Relaxed structures: amorphous Sn66Al34 oxide

A learned potential made each cell by melting and quenching, and DFT then relaxed it at 0 K.

A cell of the glass, with its volume free (Al12O64Sn23), relaxed in r2SCAN+rVV10:
99
Lattice="10.6338 0 0 0 10.6338 0 0 0 10.6338" pbc="T T T"
Sn 5.567 3.668 0.021
O 2.959 9.907 0.027
O 0.92 5.732 0.125
O 8.714 4.436 0.245
Al 10.251 10.251 0.348
O 3.674 3.421 0.468
Sn 2.198 1.858 0.617
Sn 6.251 6.888 0.567
O 4.795 8.185 0.618
O 8.628 0.247 0.858
Sn 10.494 4.21 1.086
O 0.903 0.477 1.345
O 6.55 2.413 1.472
O 6.275 5.025 1.501
O 1.609 8.292 1.543
Sn 4.373 9.926 1.523
Al 3.146 4.233 1.929
O 3.253 5.93 1.893
O 6.284 10.53 1.933
O 3.522 1.149 2.048
O 1.591 3.371 1.966
O 9.995 9.269 1.96
O 7.095 7.8 2.277
O 9.204 3.399 2.529
Al 7.496 4.08 2.46
Sn 1.637 6.678 2.65
Sn 8.127 9.593 2.585
O 0.035 5.529 2.684
Sn 1.07 9.938 3.046
Al 6.444 1.437 3.053
O 3.456 9.116 3.147
O 3.973 3.589 3.321
O 7.972 5.442 3.674
O 6.899 3 3.79
Al 3.457 1.866 3.862
O 0.952 8.113 3.936
O 7.579 0.362 4.029
O 2.062 0.785 4.216
O 5.05 1.112 4.189
Sn 9.882 4.336 4.198
O 5.033 6.546 4.307
Sn 7.084 7.134 4.333
O 8.564 8.535 4.306
Al 4.18 8.161 4.428
O 2.25 5.885 4.506
O 10.372 10.604 4.509
O 0.403 2.956 4.901
O 5.689 8.914 4.866
Sn 3.954 4.826 4.972
Al 0.685 1.318 5.275
O 3.277 2.898 5.505
Al 7.056 3.207 5.494
O 10.298 5.874 5.506
Al 9.177 9.679 5.57
Sn 5.978 0.118 5.672
Sn 1.117 7.241 5.687
O 8.62 3.913 5.785
O 3.052 8.139 5.81
O 5.755 4.308 5.879
O 7.811 7.088 6.389
O 7.038 1.722 6.468
O 10.461 8.65 6.502
O 7.451 9.653 6.579
O 9.541 0.293 6.869
Sn 8.904 5.545 6.91
O 1.256 1.186 7.049
O 3.59 5.4 6.951
O 4.372 0.7 7.077
Sn 3.16 2.424 7.41
O 5.539 6.914 7.357
O 1.427 6.804 7.575
Sn 3.583 7.461 7.628
Al 8.244 1.147 7.697
Sn 5.476 4.964 7.797
O 1.526 3.556 7.962
Sn 6.864 8.358 8.004
Sn 0.43 9.932 7.955
O 7.46 4.768 8.088
O 9.257 2.508 8.337
O 4.942 8.976 8.311
O 2.35 9.222 8.276
O 4.644 3.287 8.493
O 9.925 5.091 8.528
Al 0.388 2.193 8.634
O 7.493 0.051 8.876
Sn 1.3 5.303 8.873
Sn 3.927 10.536 8.931
O 2.659 1.473 9.235
Al 8.499 3.871 9.241
O 0.018 0.593 9.423
O 3.003 6.696 9.449
O 7.044 2.748 9.632
O 5.475 5.495 9.799
O 7.447 7.698 9.763
O 0.119 8.834 9.798
O 0.628 2.918 10.297
Sn 1.966 8.178 10.283
O 5.085 0.606 10.402
Sn 7.025 0.933 10.606

A cell of the glass, with its volume free (Al12O64Sn23), relaxed in r2SCAN+rVV10:
99
Lattice="10.6091 0 0 0 10.6091 0 0 0 10.6091" pbc="T T T"
O 6.8 1.159 0.104
Sn 8.166 10.302 0.081
Sn 4.337 5.196 0.271
O 2.617 6.426 0.306
O 2.485 9.236 0.336
Sn 6.33 7.631 0.745
O 0.136 4.138 0.872
O 0.285 6.951 0.873
O 2.916 4.035 1.032
O 7.664 3.45 1.269
O 9.495 0.25 1.372
O 4.235 1.212 1.368
O 8.255 7.222 1.489
O 6.866 9.441 1.514
Sn 6.138 2.081 1.718
Sn 1.408 5.485 1.747
O 4.997 6.494 1.809
O 1.614 1.256 1.912
Sn 3.048 10.251 1.94
Sn 9.123 4.263 2.282
Al 10.51 1.117 2.425
Sn 3.116 2.619 2.435
O 4.483 8.988 2.578
O 5.129 3.446 2.769
O 9.961 2.696 3.08
O 10.222 5.691 3.052
O 7.559 5.308 3.249
O 6.521 1.044 3.338
O 1.866 3.926 3.307
O 2.314 6.584 3.265
Al 4.374 7.104 3.432
Sn 8.718 7.091 3.46
Sn 6.299 9.66 3.464
O 1.964 9.86 3.579
O 10.385 8.251 3.854
O 3.377 1.322 3.979
O 8.143 9.038 4.065
O 10.279 0.603 4.159
O 5.963 7.665 4.24
O 4.372 5.415 4.314
Sn 6.168 4.272 4.378
Sn 1.613 8.126 4.546
O 3.539 8.002 4.847
Al 9.736 9.676 4.78
Sn 2.371 4.998 4.869
Al 1.943 0.418 5.045
O 8.08 3.293 5.035
Sn 10.034 2.517 5.168
Al 4.627 1.145 5.279
O 5.491 10.175 5.264
O 0.319 4.386 5.43
O 8.752 6.675 5.438
O 5.209 2.804 5.582
O 1.241 1.878 5.826
O 0.933 9.557 5.853
O 1.486 6.631 5.997
Sn 5.051 8.255 6.082
O 3.273 0.533 6.315
O 6.567 4.878 6.294
O 9.036 9.606 6.409
Al 8.302 7.999 6.521
Sn 10.228 5.815 6.629
O 2.874 4.39 6.671
Al 7.873 3.529 6.833
O 4.43 6.468 6.913
O 9.141 2.109 6.959
Sn 4.871 4.273 7.216
O 6.749 8.078 7.214
O 9.627 7.49 7.628
O 9.039 4.629 7.653
Sn 2.335 1.605 7.768
O 4.466 9.058 7.788
Sn 2.699 6.28 7.882
O 4.104 2.564 8.048
Sn 10.385 9.354 7.99
O 0.777 0.41 8.195
O 6.646 3.271 8.229
O 0.847 5.649 8.399
O 6.435 0.094 8.498
Al 9.918 1.633 8.508
Al 6.125 8.995 8.62
O 0.84 2.744 8.686
O 2.228 8.045 8.771
O 3.905 5.048 8.941
O 9.123 0.11 9.006
O 3.486 0.474 9.277
Sn 5.302 1.495 9.259
Al 3.524 9.265 9.323
Sn 10.425 4.3 9.466
O 9.028 2.839 9.622
O 10.454 8.528 9.848
O 7.717 8.407 9.862
Sn 7.372 4.117 9.957
O 8.911 5.564 10.102
O 5.077 8.55 10.054
O 6.224 5.808 10.263
Al 1.463 7.84 10.462
O 5.438 3.259 10.562
Al 9.313 7.275 10.594

A cell of the glass, with its volume free (Al12O64Sn23), relaxed in r2SCAN+rVV10:
99
Lattice="10.6544 0 0 0 10.6544 0 0 0 10.6544" pbc="T T T"
Al 3.508 0.644 0.133
O 1.246 8.826 0.096
O 9.3 9.373 0.355
O 3.992 9.542 0.565
Al 0.323 10.374 0.629
O 8.894 3.966 0.702
O 5.111 4.749 0.665
Al 6.959 4.682 0.675
Sn 1.156 6.912 0.686
O 7.444 0.796 0.758
O 1.83 0.817 0.866
Sn 4.299 6.51 1.172
O 10.101 1.384 1.475
Sn 1.077 2.622 1.477
O 4.456 1.147 1.581
O 6.659 3.214 1.611
O 7.529 6.039 1.678
O 10.166 7.139 1.803
Sn 8.267 2.153 1.956
Sn 4.717 3.12 1.983
O 2.786 3.416 1.997
O 0.75 4.695 2.002
Al 9.367 8.694 1.97
O 2.618 7.236 2.1
Sn 9.446 5.283 2.212
O 5.366 7.817 2.427
O 0.076 9.737 2.444
Sn 4.61 9.796 2.421
O 4.05 5.258 2.96
O 8.01 8.787 3.049
Al 2.26 4.711 3.213
O 8.955 3.635 3.303
O 0.861 2.252 3.525
Sn 7.014 7.032 3.473
O 8.402 0.908 3.564
Sn 10.366 0.59 3.665
O 3.17 9.26 3.731
O 5.706 0.069 3.775
O 5.239 2.932 3.904
O 8.935 6.239 3.929
Al 2.665 7.489 3.99
O 1.585 6.069 4.114
O 6.559 5.352 4.417
Sn 7.42 10.08 4.71
O 2.834 3.937 4.775
Sn 4.736 4.772 4.906
O 6.54 8.268 5.094
Sn 8.937 4.694 5.232
O 4.106 6.816 5.195
O 0.808 0.507 5.275
Sn 5.127 1.515 5.313
O 3.164 1.2 5.399
O 1.621 8.057 5.384
O 0.293 4.288 5.523
O 9.265 9.997 5.482
Sn 1.515 2.636 5.626
Sn 2.426 9.898 5.641
Al 0.921 6.25 5.764
Al 5.055 8.088 6.04
O 6.668 0.642 6.144
O 8.165 3.099 6.052
O 9.826 6.453 6.248
O 5.035 3.328 6.408
O 4.194 9.553 6.408
Sn 10.105 0.06 7.141
O 6.965 5.414 7.068
O 0.205 1.913 7.311
O 1.335 10.03 7.345
O 2.497 2.88 7.52
O 1.452 6.029 7.528
O 5.564 7.946 7.722
Sn 7.627 3.683 7.862
O 9.482 4.534 8.23
Sn 10.08 6.432 8.232
Sn 4.302 3.32 8.33
O 4.288 5.32 8.321
O 8.483 10.293 8.397
O 6.12 2.505 8.636
Al 2.811 6.265 8.635
O 2.848 8.044 8.64
O 10.524 8.395 8.554
Sn 6.415 6.445 8.682
Sn 1.583 1.687 8.893
O 8.233 7.357 8.971
Al 1.493 9.281 8.988
O 8.657 2.423 9.173
Sn 4.521 9.031 9.161
O 2.898 10.572 9.209
O 5.625 10.605 9.34
Al 9.011 8.882 9.365
O 0.32 0.185 9.473
Sn 7.282 0.97 9.481
O 7.103 4.835 9.616
Al 9.808 3.843 9.814
O 3.449 2.315 9.894
O 0.698 3.043 10.149
O 10.593 5.799 10.112
O 5.32 7.359 10.21
O 2.726 6.052 10.427

A cell of the glass, with its volume free (Al12O64Sn23), relaxed in r2SCAN+rVV10:
99
Lattice="10.6735 0 0 0 10.6735 0 0 0 10.6735" pbc="T T T"
Al 7.776 0.975 0.24
O 0.929 5.322 0.316
O 6.609 5.972 0.26
Sn 7.161 7.985 0.412
O 9.422 1.741 0.482
Sn 4.371 6.343 0.468
O 2.59 7.546 0.463
Al 1.85 3.896 0.959
Sn 4.925 9.97 0.971
O 3.517 4.592 1.107
O 9.051 8.103 1.116
O 0.796 9.328 1.123
O 8.923 4.324 1.222
O 2.707 2.241 1.362
Sn 9.891 6.155 1.359
O 5.36 1.196 1.451
O 8.14 0.143 1.833
Sn 4.545 2.93 2.027
O 6.258 3.886 2.091
O 6.358 8.923 2.124
Sn 9.617 2.601 2.235
Sn 9.805 9.719 2.214
Sn 1.935 8.171 2.299
O 0.729 3.687 2.394
O 3.639 9.365 2.399
O 4.781 6.526 2.511
O 0.536 6.801 2.627
O 10.479 0.903 2.914
O 8.464 6.272 2.99
Al 7.136 10.215 3.284
Sn 7.322 4.626 3.557
Sn 4.728 8.091 3.679
O 3.647 3.298 3.774
O 8.82 3.353 3.835
O 8.577 9.112 3.806
O 0.581 9.383 3.795
O 7.146 1.106 4.052
Sn 1.633 3.596 4.145
O 2.732 7.791 4.117
O 5.773 9.658 4.322
Al 0.33 0.381 4.588
O 1.618 1.671 4.712
Sn 8.904 7.309 4.77
O 5.906 3.996 4.971
O 2.507 5.073 5.111
Al 4.137 4.216 5.323
O 7.727 5.715 5.311
O 0.131 6.887 5.3
O 9.641 1.124 5.472
Sn 1.434 8.388 5.521
Al 7.851 1.246 5.579
O 0.244 4.027 5.564
O 4.922 7.876 5.745
Al 5.527 9.622 6.057
O 1.23 10.282 6.061
Al 9.927 2.73 6.256
Sn 2.562 1.259 6.436
Al 1.19 5.514 6.384
O 4.043 10.543 6.397
O 8.126 2.843 6.497
O 7.053 10.6 6.536
O 3.601 2.985 6.557
O 8.611 8.102 6.577
Sn 6.863 4.512 6.722
O 4.617 5.343 6.736
O 2.186 7.043 6.777
O 0.375 2.126 7.503
Sn 4.079 7.201 7.526
O 10.448 5.705 7.566
O 2.057 4.644 7.921
O 5.434 8.974 7.857
O 5.757 3.626 8.106
Al 3.876 4.204 8.125
O 7.651 5.549 8.232
Sn 9.193 7.154 8.234
O 2.794 0.85 8.298
Al 4.073 10.247 8.298
O 3.02 8.77 8.44
Sn 7.098 10.037 8.473
O 5.479 0.704 8.673
O 0.115 8.235 8.828
O 9.431 3.547 9.1
Sn 0.455 4.712 9.147
O 4.148 5.885 9.14
O 8.525 0.587 9.175
Al 5.593 2.333 9.226
O 7.833 8.301 9.186
Sn 10.226 1.648 9.261
O 3.952 2.931 9.575
O 0.899 0.301 9.9
Sn 1.579 8.968 9.864
Sn 7.852 4.522 10.083
O 9.32 6.069 10.051
Sn 2.582 1.502 10.161
O 1.152 2.973 10.153
O 6.966 2.592 10.32
O 3.471 10.358 10.335
O 6.718 10.183 10.535
O 5.173 8.145 10.632

A cell of the glass, with its volume free (Al12O64Sn23), relaxed in r2SCAN+rVV10:
99
Lattice="10.6247 0 0 0 10.6247 0 0 0 10.6247" pbc="T T T"
O 7.206 0.751 0.145
Sn 9.709 7.441 0.122
O 5.274 8.928 0.124
Sn 6.571 5.496 0.151
O 1.09 8.353 0.193
Al 0.202 2.321 0.708
O 1.945 5.373 0.685
O 8.996 2.307 0.812
O 6.299 3.539 0.768
O 2.533 10.362 0.819
O 1.997 2.589 1.004
O 8.395 6.115 0.954
O 9.356 9.318 1.114
Sn 3.543 1.392 1.482
Sn 0.617 10.006 1.67
O 5.125 0.139 1.76
O 3.819 7.615 1.773
O 10.59 6.896 1.933
Sn 2.004 7.13 1.937
Al 4.857 8.939 1.939
O 10.618 3.84 2.036
O 6.108 5.783 2.193
O 0.025 1.166 2.279
Sn 1.998 4.113 2.398
Sn 9.409 5.396 2.631
O 6.515 8.764 2.622
O 6.806 1.879 2.738
O 4.003 3.161 2.659
Sn 8.834 2.058 2.843
Sn 6.051 3.805 2.814
O 8.116 3.963 3.1
O 1.576 8.941 3.058
Al 6.701 7.131 3.238
O 2.75 0.843 3.263
O 2.234 5.781 3.362
Sn 6.216 0.116 3.667
O 8.327 0.146 3.652
O 8.339 6.765 3.75
O 4.429 9.52 3.825
O 1.711 3.259 4.342
Al 2.615 9.909 4.316
Sn 3.395 2.221 4.641
O 10.192 5.339 4.613
O 5.321 1.727 4.705
O 9.737 2.184 4.666
O 5.729 4.443 4.714
O 5.676 7.16 4.652
Al 9.477 6.921 5.125
Sn 9.544 0.141 5.199
O 9.63 8.688 5.247
O 0.898 10.517 5.16
Al 4.956 8.615 5.419
Sn 0.117 3.684 5.636
O 3.124 8.619 5.617
O 6.226 9.901 5.638
O 3.205 0.547 5.766
Al 5.41 5.967 5.923
O 7.567 1.847 6.166
Sn 5.991 3.071 6.217
O 3.653 5.78 6.225
O 3.887 3.186 6.382
O 0.61 7.183 6.62
O 8.643 6.88 6.737
Sn 1.632 0.539 6.922
O 0.158 1.831 7.037
Sn 2.552 7.347 7.012
O 5.304 7.596 7.003
O 1.304 4.262 7.093
O 6.432 4.934 7.052
O 8.832 10.29 7.052
O 9.291 3.967 7.201
Sn 6.866 0.347 7.251
Al 3.043 4.489 7.31
Sn 9.861 8.476 7.327
O 5.551 1.89 7.908
O 0.917 9.575 7.95
Sn 8.205 5.454 8.063
Al 9.831 2.658 8.279
O 2.57 5.988 8.464
O 2.717 0.784 8.581
O 3.381 8.539 8.592
Al 3.977 2.06 8.786
O 6.199 9.895 8.755
O 8.541 1.64 8.938
O 3.143 3.584 8.882
Sn 5.383 7.845 9.011
O 9.219 8.807 9.231
O 10.197 6.081 9.293
O 7.326 6.876 9.266
O 7.705 4.156 9.513
Sn 1.326 4.854 9.463
Sn 2.118 9.697 9.612
O 0.173 3.214 9.684
O 4.921 6.12 9.92
Sn 8.959 10.622 10.156
O 4.538 1.372 10.313
O 0.274 0.536 10.39
Al 7.56 2.58 10.41
Al 5.686 10.608 10.475
